Relaxed structures: Pm-3m ZrRu(100) on Pmn21 Cu2HgSiSe4(010)

10 cells of ZrRu(100) on 2 of Cu2HgSiSe4(010), with [010] along [001]; the film is strained by +1.0% and −1.6% in the plane and +0.2% along its normal. The learned potential PET-MAD placed the film on the substrate, for up to three pairs of terminations. DFT then relaxed up to 6 Å on each side of the interface, with the rest of the substrate held and the rest of the film rigid, and the same atoms of each slab alone.

The interface (32 Cu, 16 Hg, 40 Ru, 64 Se, 16 Si and 40 Zr atoms), relaxed in r2SCAN+rVV10:
208
Lattice="6.5741 0 0 0 16.0053 0 0 0 51.2" pbc="T T F"
Se 0.906 2.204 6.669
Se 0.906 5.802 6.672
Se 0.906 10.207 6.669
Se 0.906 13.805 6.672
Se 4.384 3.998 7.399
Se 4.384 12 7.399
Cu 3.06 2.074 7.543
Cu 3.062 5.92 7.539
Cu 3.06 10.077 7.543
Cu 3.062 13.922 7.539
Si 0.088 4.004 7.808
Si 0.088 12.007 7.808
Hg 0.127 0.005 7.963
Hg 0.127 8.008 7.963
Se 3.989 7.999 8.104
Se 3.989 16.002 8.104
Hg 3.29 3.996 9.934
Hg 3.29 11.998 9.934
Se 0.615 4.004 10.058
Se 0.615 12.007 10.058
Si 3.332 -0.001 10.29
Si 3.332 8.002 10.29
Se 1.048 0 10.488
Se 1.048 8.002 10.488
Cu 0.007 2.009 11.235
Cu 0.007 5.994 11.235
Cu 0.007 10.011 11.235
Cu 0.007 13.997 11.235
Se 4.195 1.814 11.366
Se 4.195 6.189 11.366
Se 4.195 9.817 11.366
Se 4.195 14.191 11.366
Se 0.908 2.187 13.48
Se 0.908 5.815 13.48
Se 0.908 10.19 13.48
Se 0.908 13.818 13.48
Cu 3.294 1.993 13.611
Cu 3.294 6.01 13.611
Cu 3.294 9.995 13.611
Cu 3.294 14.013 13.611
Se 4.335 4.001 14.382
Se 4.335 12.004 14.382
Si 0.053 4.001 14.598
Si 0.053 12.004 14.598
Se 3.908 0 14.793
Hg 6.564 0 14.782
Se 3.908 8.003 14.793
Hg 6.564 8.003 14.782
Se 0.621 4.001 16.826
Hg 3.277 4.001 16.837
Se 0.621 12.004 16.826
Hg 3.277 12.004 16.837
Si 3.34 0 17.021
Si 3.34 8.003 17.021
Se 1.048 0 17.237
Se 1.048 8.003 17.237
Cu 0.007 2.009 18.007
Cu 0.007 5.994 18.007
Cu 0.007 10.011 18.007
Cu 0.007 13.997 18.007
Se 4.195 1.814 18.139
Se 4.195 6.189 18.139
Se 4.195 9.817 18.139
Se 4.195 14.191 18.139
Se 0.908 2.187 20.252
Se 0.908 5.815 20.252
Se 0.908 10.19 20.252
Se 0.908 13.818 20.252
Cu 3.294 1.993 20.383
Cu 3.294 6.01 20.383
Cu 3.294 9.995 20.383
Cu 3.294 14.013 20.383
Se 4.335 4.001 21.154
Se 4.335 12.004 21.154
Si 0.053 4.001 21.37
Si 0.053 12.004 21.37
Se 3.908 0 21.565
Hg 6.564 0 21.554
Se 3.908 8.003 21.565
Hg 6.564 8.003 21.554
Se 0.621 4.001 23.598
Hg 3.277 4.001 23.609
Se 0.621 12.004 23.598
Hg 3.277 12.004 23.609
Si 3.34 0 23.793
Si 3.34 8.003 23.793
Se 1.048 0 24.009
Se 1.048 8.003 24.009
Cu 0.007 2.009 24.779
Cu 0.007 5.994 24.779
Cu 0.007 10.011 24.779
Cu 0.007 13.997 24.779
Se 4.195 1.814 24.911
Se 4.195 6.189 24.911
Se 4.195 9.817 24.911
Se 4.195 14.191 24.911
Se 0.908 2.187 27.024
Se 0.908 5.815 27.024
Se 0.908 10.19 27.024
Se 0.908 13.818 27.024
Cu 3.268 6.161 27.141
Cu 3.276 13.911 27.119
Cu 3.321 1.918 27.17
Cu 3.316 9.898 27.217
Se 4.418 4.094 27.665
Se 4.275 11.98 28.011
Hg 6.285 15.903 28.04
Si 0.104 4.041 28.121
Si 0.046 11.941 28.25
Se 4.173 7.933 28.407
Se 3.67 15.939 28.514
Hg 0.405 8.077 28.762
Hg 3.419 3.19 29.823
Si 2.566 7.831 30.09
Se 0.803 4.549 30.415
Cu 0.337 11.607 30.474
Si 2.948 0.81 30.623
Se 0.624 0.852 30.568
Hg 4.593 12.588 30.732
Se 3.301 9.741 31.261
Se 1.877 13.115 31.264
Se 0.005 9.467 31.377
Cu 1.935 6.288 31.725
Cu 1.8 2.828 31.829
Cu 1.776 15.315 32.114
Se 4.999 6.246 32.172
Se 5.066 2.802 32.371
Se 5.091 15.277 32.445
Zr 5.009 10.742 33.114
Zr 1.642 10.812 33.057
Zr 0.208 4.521 33.324
Zr 3.401 1.047 33.422
Zr 0.2 1.08 33.414
Zr 3.329 7.932 33.416
Zr 3.388 4.492 33.484
Zr 0.132 7.871 33.495
Zr 0.128 13.487 33.477
Zr 3.375 13.563 33.544
Ru 1.778 2.778 34.988
Ru 1.767 6.017 35.032
Ru 1.776 15.486 35.034
Ru 5.082 2.772 35.08
Ru 5.057 6.015 35.062
Ru 5.087 15.491 35.114
Ru 1.764 9.147 35.166
Ru 5.048 9.115 35.166
Ru 1.763 12.359 35.245
Ru 5.056 12.367 35.241
Zr 3.426 1.147 36.675
Zr 0.139 1.151 36.679
Zr 3.421 4.347 36.696
Zr 0.135 4.351 36.661
Zr 3.408 7.546 36.738
Zr 0.126 10.74 36.681
Zr 3.416 10.739 36.685
Zr 0.13 7.547 36.754
Zr 0.138 13.953 36.76
Zr 3.419 13.951 36.769
Ru 1.777 2.75 38.291
Ru 5.066 2.752 38.291
Ru 1.773 5.933 38.312
Ru 5.064 5.934 38.309
Ru 1.774 9.147 38.347
Ru 5.06 9.143 38.346
Ru 1.777 15.574 38.317
Ru 5.064 15.573 38.32
Ru 1.776 12.341 38.365
Ru 5.063 12.343 38.36
Zr 0.132 1.148 39.986
Zr 3.419 1.148 39.986
Zr 0.132 4.349 39.986
Zr 3.419 4.349 39.986
Zr 0.132 7.55 39.986
Zr 3.419 7.55 39.986
Zr 0.132 10.751 39.986
Zr 3.419 10.751 39.986
Zr 0.132 13.952 39.986
Zr 3.419 13.952 39.986
Ru 1.774 2.745 41.545
Ru 5.061 2.745 41.545
Ru 1.774 5.946 41.545
Ru 5.061 5.946 41.545
Ru 1.774 9.147 41.545
Ru 5.061 9.147 41.545
Ru 1.774 12.348 41.545
Ru 5.061 12.348 41.545
Ru 1.774 15.549 41.545
Ru 5.061 15.549 41.545
Zr 0.131 1.141 43.281
Zr 3.418 1.141 43.281
Zr 0.131 4.343 43.281
Zr 3.418 4.343 43.281
Zr 0.131 7.544 43.281
Zr 3.418 7.544 43.281
Zr 0.131 10.745 43.281
Zr 3.418 10.745 43.281
Zr 0.131 13.946 43.281
Zr 3.418 13.946 43.281
Ru 1.774 2.742 44.54
Ru 5.061 2.742 44.54
Ru 1.774 5.943 44.54
Ru 5.061 5.943 44.54
Ru 1.774 9.144 44.54
Ru 5.061 9.144 44.54
Ru 1.774 12.345 44.54
Ru 5.061 12.345 44.54
Ru 1.774 15.546 44.54
Ru 5.061 15.546 44.54

The strained slab of Pm-3m ZrRu(100) alone (40 Ru and 40 Zr atoms), relaxed in r2SCAN+rVV10:
80
Lattice="6.5741 0 0 0 16.0053 0 0 0 25.6" pbc="T T F"
Zr 0.154 1.145 7.323
Zr 3.442 1.144 7.323
Zr 0.151 4.35 7.327
Zr 3.437 4.353 7.325
Zr 0.144 7.559 7.325
Zr 3.434 7.559 7.322
Zr 0.157 10.758 7.322
Zr 3.441 10.756 7.32
Zr 0.144 13.951 7.322
Zr 3.431 13.95 7.321
Ru 1.794 2.751 8.835
Ru 5.082 2.751 8.835
Ru 1.793 5.95 8.835
Ru 5.079 5.953 8.835
Ru 1.794 9.154 8.836
Ru 5.08 9.151 8.836
Ru 1.793 12.353 8.836
Ru 5.081 12.355 8.837
Ru 1.792 15.554 8.836
Ru 5.08 15.557 8.836
Zr 0.152 1.149 10.544
Zr 3.438 1.151 10.543
Zr 0.149 4.35 10.545
Zr 3.438 4.352 10.544
Zr 0.148 7.551 10.544
Zr 3.434 7.553 10.543
Zr 0.151 10.752 10.543
Zr 3.439 10.754 10.542
Zr 0.147 13.953 10.544
Zr 3.435 13.955 10.543
Ru 1.794 2.751 12.127
Ru 5.081 2.751 12.128
Ru 1.793 5.952 12.127
Ru 5.08 5.952 12.128
Ru 1.793 9.153 12.128
Ru 5.08 9.152 12.127
Ru 1.793 12.354 12.127
Ru 5.08 12.354 12.128
Ru 1.793 15.555 12.128
Ru 5.08 15.555 12.127
Zr 0.15 1.151 13.801
Zr 3.437 1.151 13.801
Zr 0.15 4.352 13.801
Zr 3.437 4.352 13.801
Zr 0.15 7.553 13.801
Zr 3.437 7.553 13.801
Zr 0.15 10.754 13.801
Zr 3.437 10.754 13.801
Zr 0.15 13.955 13.801
Zr 3.437 13.955 13.801
Ru 1.792 2.748 15.36
Ru 5.079 2.748 15.36
Ru 1.792 5.949 15.36
Ru 5.079 5.949 15.36
Ru 1.792 9.15 15.36
Ru 5.079 9.15 15.36
Ru 1.792 12.351 15.36
Ru 5.079 12.351 15.36
Ru 1.792 15.552 15.36
Ru 5.079 15.552 15.36
Zr 0.148 1.145 17.096
Zr 3.435 1.145 17.096
Zr 0.148 4.346 17.096
Zr 3.435 4.346 17.096
Zr 0.148 7.547 17.096
Zr 3.435 7.547 17.096
Zr 0.148 10.748 17.096
Zr 3.435 10.748 17.096
Zr 0.148 13.949 17.096
Zr 3.435 13.949 17.096
Ru 1.792 2.745 18.355
Ru 5.079 2.745 18.355
Ru 1.792 5.946 18.355
Ru 5.079 5.946 18.355
Ru 1.792 9.147 18.355
Ru 5.079 9.147 18.355
Ru 1.792 12.348 18.355
Ru 5.079 12.348 18.355
Ru 1.792 15.549 18.355
Ru 5.079 15.549 18.355

The interface (32 Cu, 16 Hg, 40 Ru, 64 Se, 16 Si and 40 Zr atoms), relaxed in r2SCAN+rVV10:
208
Lattice="6.5741 0 0 0 16.0053 0 0 0 51.2" pbc="T T F"
Se 0.906 2.204 6.768
Se 0.906 5.802 6.77
Se 0.906 10.207 6.768
Se 0.906 13.805 6.77
Se 4.384 3.998 7.497
Se 4.384 12 7.497
Cu 3.06 2.074 7.641
Cu 3.062 5.92 7.637
Cu 3.06 10.077 7.641
Cu 3.062 13.922 7.637
Si 0.088 4.004 7.906
Si 0.088 12.007 7.906
Hg 0.127 0.005 8.062
Hg 0.127 8.008 8.062
Se 3.989 7.999 8.202
Se 3.989 16.002 8.202
Hg 3.29 3.996 10.032
Hg 3.29 11.998 10.032
Se 0.615 4.004 10.156
Se 0.615 12.007 10.156
Si 3.332 -0.001 10.389
Si 3.332 8.002 10.389
Se 1.048 0 10.586
Se 1.048 8.002 10.586
Cu 0.007 2.009 11.333
Cu 0.007 5.994 11.333
Cu 0.007 10.011 11.333
Cu 0.007 13.997 11.333
Se 4.195 1.814 11.465
Se 4.195 6.189 11.465
Se 4.195 9.817 11.465
Se 4.195 14.191 11.465
Se 0.908 2.187 13.578
Se 0.908 5.815 13.578
Se 0.908 10.19 13.578
Se 0.908 13.818 13.578
Cu 3.294 1.993 13.71
Cu 3.294 6.01 13.71
Cu 3.294 9.995 13.71
Cu 3.294 14.013 13.71
Se 4.335 4.001 14.48
Se 4.335 12.004 14.48
Si 0.053 4.001 14.696
Si 0.053 12.004 14.696
Se 3.908 0 14.891
Hg 6.564 0 14.88
Se 3.908 8.003 14.891
Hg 6.564 8.003 14.88
Se 0.621 4.001 16.924
Hg 3.277 4.001 16.935
Se 0.621 12.004 16.924
Hg 3.277 12.004 16.935
Si 3.34 0 17.119
Si 3.34 8.003 17.119
Se 1.048 0 17.335
Se 1.048 8.003 17.335
Cu 0.007 2.009 18.106
Cu 0.007 5.994 18.106
Cu 0.007 10.011 18.106
Cu 0.007 13.997 18.106
Se 4.195 1.814 18.237
Se 4.195 6.189 18.237
Se 4.195 9.817 18.237
Se 4.195 14.191 18.237
Se 0.908 2.187 20.35
Se 0.908 5.815 20.35
Se 0.908 10.19 20.35
Se 0.908 13.818 20.35
Cu 3.294 1.993 20.482
Cu 3.294 6.01 20.482
Cu 3.294 9.995 20.482
Cu 3.294 14.013 20.482
Se 4.335 4.001 21.252
Se 4.335 12.004 21.252
Si 0.053 4.001 21.468
Si 0.053 12.004 21.468
Se 3.908 0 21.663
Hg 6.564 0 21.652
Se 3.908 8.003 21.663
Hg 6.564 8.003 21.652
Se 0.621 4.001 23.696
Hg 3.277 4.001 23.707
Se 0.621 12.004 23.696
Hg 3.277 12.004 23.707
Si 3.34 0 23.891
Si 3.34 8.003 23.891
Se 1.048 0 24.107
Se 1.048 8.003 24.107
Cu 0.007 2.009 24.878
Cu 0.007 5.994 24.878
Cu 0.007 10.011 24.878
Cu 0.007 13.997 24.878
Se 4.195 1.814 25.009
Se 4.195 6.189 25.009
Se 4.195 9.817 25.009
Se 4.195 14.191 25.009
Se 0.908 2.187 27.122
Se 0.908 5.815 27.122
Se 0.908 10.19 27.122
Se 0.908 13.818 27.122
Cu 3.281 2.017 27.224
Cu 3.281 13.99 27.224
Cu 3.295 6.149 27.308
Cu 3.295 9.859 27.308
Se 4.323 4.037 27.95
Se 4.321 11.97 27.95
Hg 6.344 16.003 28.008
Si 0.043 4.017 28.216
Si 0.042 11.989 28.216
Se 3.79 0.002 28.44
Se 3.839 8.004 28.681
Hg 6.53 8.004 28.705
Se 0.879 3.742 30.344
Se 0.873 12.287 30.343
Se 0.914 0.012 30.508
Hg 3.779 3.742 30.467
Hg 3.775 12.294 30.465
Si 3.195 0.014 30.659
Se 5.293 6.144 31.232
Se 5.283 9.885 31.229
Se 1.371 8.02 31.286
Si 3.833 8.014 31.251
Cu 2.055 1.777 31.74
Cu 2.055 14.258 31.742
Cu 2.038 5.095 31.909
Cu 2.036 10.941 31.907
Se 5.342 1.802 31.953
Se 5.34 14.232 31.953
Ru 3.879 0.015 32.883
Ru 0.293 0.011 33.042
Ru 3.689 3.231 33.143
Ru 0.38 3.286 33.116
Ru 0.379 12.753 33.117
Ru 3.686 12.805 33.143
Ru 3.805 6.415 33.216
Ru 0.32 6.495 33.161
Ru 0.317 9.545 33.163
Ru 3.802 9.625 33.219
Zr 2.047 1.64 34.567
Zr 2.019 4.869 34.648
Zr 2.065 8.02 34.596
Zr 2.017 11.169 34.649
Zr 2.048 14.399 34.569
Zr 5.344 1.631 34.727
Zr 5.318 4.808 34.667
Zr 5.348 8.02 34.73
Zr 5.316 11.229 34.668
Zr 5.343 14.406 34.729
Ru 0.407 0.017 36.294
Ru 3.681 0.017 36.281
Ru 0.403 3.215 36.313
Ru 3.674 3.216 36.321
Ru 0.409 6.418 36.337
Ru 3.667 6.416 36.341
Ru 0.409 9.62 36.338
Ru 3.667 9.623 36.342
Ru 0.403 12.823 36.314
Ru 3.673 12.822 36.322
Zr 2.042 1.615 37.898
Zr 5.327 1.617 37.941
Zr 2.041 4.816 37.923
Zr 5.325 4.818 37.928
Zr 2.042 8.019 37.916
Zr 5.327 8.019 37.943
Zr 2.041 11.223 37.923
Zr 5.325 11.221 37.928
Zr 2.042 14.425 37.899
Zr 5.327 14.422 37.942
Ru 0.397 0.017 39.556
Ru 3.684 0.017 39.556
Ru 0.397 3.218 39.556
Ru 3.684 3.218 39.556
Ru 0.397 6.419 39.556
Ru 3.684 6.419 39.556
Ru 0.397 9.62 39.556
Ru 3.684 9.62 39.556
Ru 0.397 12.821 39.556
Ru 3.684 12.821 39.556
Zr 2.045 1.62 41.178
Zr 5.332 1.62 41.178
Zr 2.045 4.821 41.178
Zr 5.332 4.821 41.178
Zr 2.045 8.022 41.178
Zr 5.332 8.022 41.178
Zr 2.045 11.223 41.178
Zr 5.332 11.223 41.178
Zr 2.045 14.425 41.178
Zr 5.332 14.425 41.178
Ru 0.396 0.015 42.87
Ru 3.683 0.015 42.87
Ru 0.396 3.216 42.87
Ru 3.683 3.216 42.87
Ru 0.396 6.417 42.87
Ru 3.683 6.417 42.87
Ru 0.396 9.618 42.87
Ru 3.683 9.618 42.87
Ru 0.396 12.819 42.87
Ru 3.683 12.819 42.87
Zr 2.04 1.62 44.434
Zr 5.327 1.62 44.434
Zr 2.04 4.821 44.434
Zr 5.327 4.821 44.434
Zr 2.04 8.022 44.434
Zr 5.327 8.022 44.434
Zr 2.04 11.223 44.434
Zr 5.327 11.223 44.434
Zr 2.04 14.424 44.434
Zr 5.327 14.424 44.434

The strained slab of Pm-3m ZrRu(100) alone (40 Ru and 40 Zr atoms), relaxed in r2SCAN+rVV10:
80
Lattice="6.5741 0 0 0 16.0053 0 0 0 25.6" pbc="T T F"
Ru 0.381 0.025 7.272
Ru 3.669 0.019 7.273
Ru 0.381 3.231 7.27
Ru 3.669 3.217 7.27
Ru 0.382 6.429 7.273
Ru 3.668 6.423 7.272
Ru 0.381 9.614 7.269
Ru 3.668 9.626 7.266
Ru 0.381 12.827 7.266
Ru 3.669 12.84 7.269
Zr 2.025 1.624 8.563
Zr 5.312 1.624 8.563
Zr 2.025 4.824 8.563
Zr 5.312 4.824 8.562
Zr 2.025 8.025 8.567
Zr 5.312 8.025 8.567
Zr 2.025 11.227 8.553
Zr 5.312 11.227 8.553
Zr 2.025 14.429 8.567
Zr 5.312 14.429 8.567
Ru 0.381 0.024 10.305
Ru 3.668 0.024 10.303
Ru 0.381 3.225 10.304
Ru 3.668 3.225 10.304
Ru 0.381 6.426 10.303
Ru 3.668 6.426 10.305
Ru 0.381 9.627 10.302
Ru 3.668 9.627 10.302
Ru 0.381 12.827 10.302
Ru 3.668 12.828 10.302
Zr 2.026 1.625 11.843
Zr 5.313 1.625 11.843
Zr 2.026 4.827 11.843
Zr 5.313 4.827 11.843
Zr 2.025 8.028 11.844
Zr 5.313 8.028 11.844
Zr 2.026 11.229 11.839
Zr 5.313 11.229 11.839
Zr 2.026 14.429 11.844
Zr 5.313 14.429 11.844
Ru 0.381 0.025 13.502
Ru 3.669 0.025 13.502
Ru 0.381 3.226 13.502
Ru 3.669 3.226 13.502
Ru 0.381 6.427 13.502
Ru 3.669 6.427 13.502
Ru 0.381 9.628 13.502
Ru 3.669 9.628 13.502
Ru 0.381 12.829 13.502
Ru 3.669 12.829 13.502
Zr 2.03 1.628 15.124
Zr 5.317 1.628 15.124
Zr 2.03 4.829 15.124
Zr 5.317 4.829 15.124
Zr 2.03 8.03 15.124
Zr 5.317 8.03 15.124
Zr 2.03 11.231 15.124
Zr 5.317 11.231 15.124
Zr 2.03 14.432 15.124
Zr 5.317 14.432 15.124
Ru 0.381 0.023 16.816
Ru 3.668 0.023 16.816
Ru 0.381 3.224 16.816
Ru 3.668 3.224 16.816
Ru 0.381 6.425 16.816
Ru 3.668 6.425 16.816
Ru 0.381 9.626 16.816
Ru 3.668 9.626 16.816
Ru 0.381 12.827 16.816
Ru 3.668 12.827 16.816
Zr 2.025 1.628 18.38
Zr 5.312 1.628 18.38
Zr 2.025 4.829 18.38
Zr 5.312 4.829 18.38
Zr 2.025 8.03 18.38
Zr 5.312 8.03 18.38
Zr 2.025 11.231 18.38
Zr 5.312 11.231 18.38
Zr 2.025 14.432 18.38
Zr 5.312 14.432 18.38
